Relaxed surfaces of AlTe3La4 (Pm-3m)

Miller indices refer to the conventional cell with roughly a = 6.5 Å. A slab's termination, or an adsorbate's site, needn't be the most stable one. Unless it was free, the lattice is the bulk crystal's, which may come from another functional.

A (100) slab (2 Al, 8 La and 6 Te atoms), relaxed in RPBE with the first 8 atoms held:
16
Lattice="6.5275 0 0 0 6.5275 0 0 0 25.4312" pbc="T T F"
Te 3.264 3.264 6.385
Al 0 0 6.671
La 3.264 0 6.68
La 0 3.264 6.68
La 0 0 9.834
Te 3.264 0 9.834
Te 0 3.264 9.834
La 3.264 3.264 9.834
Al 0 0 13.023
Te 3.264 3.264 13.024
La 3.264 0 13.133
La 0 3.264 13.133
La 0 0 16.069
La 3.264 3.264 16.137
Te 3.264 0 16.574
Te 0 3.264 16.574

A (100) slab with N added as an adsorbate (2 Al, 8 La, 1 N and 6 Te atoms), relaxed in RPBE with the first 8 atoms held:
17
Lattice="6.5275 0 0 0 6.5275 0 0 0 25.4312" pbc="T T F"
Te 3.264 0 6.354
Te 0 3.264 6.354
La 3.264 3.264 6.739
La 0 0 6.812
Al 0 0 9.834
La 3.264 0 9.834
La 0 3.264 9.834
Te 3.264 3.264 9.834
La 6.522 0.007 13.038
La 3.305 3.224 13.08
Te 0.029 3.275 13.109
Te 3.253 6.499 13.109
Al 6.306 0.223 16.334
Te 3.428 3.097 16.389
La 0.131 3.578 16.36
La 2.95 6.396 16.361
N 0.996 5.53 17.014

A (100) slab (2 Al, 8 La and 6 Te atoms), relaxed in RPBE with the first 8 atoms held:
16
Lattice="6.5275 0 0 0 6.5275 0 0 0 25.4312" pbc="T T F"
Te 3.264 0 6.354
Te 0 3.264 6.354
La 3.264 3.264 6.739
La 0 0 6.812
Al 0 0 9.834
La 3.264 0 9.834
La 0 3.264 9.834
Te 3.264 3.264 9.834
La 0 0 13.09
Te 0.001 3.264 13.056
La 3.265 3.263 13.12
Te 3.264 6.527 13.056
La 3.262 0.001 16.211
Al 6.526 0.001 16.232
La 6.527 3.265 16.211
Te 3.263 3.265 16.545
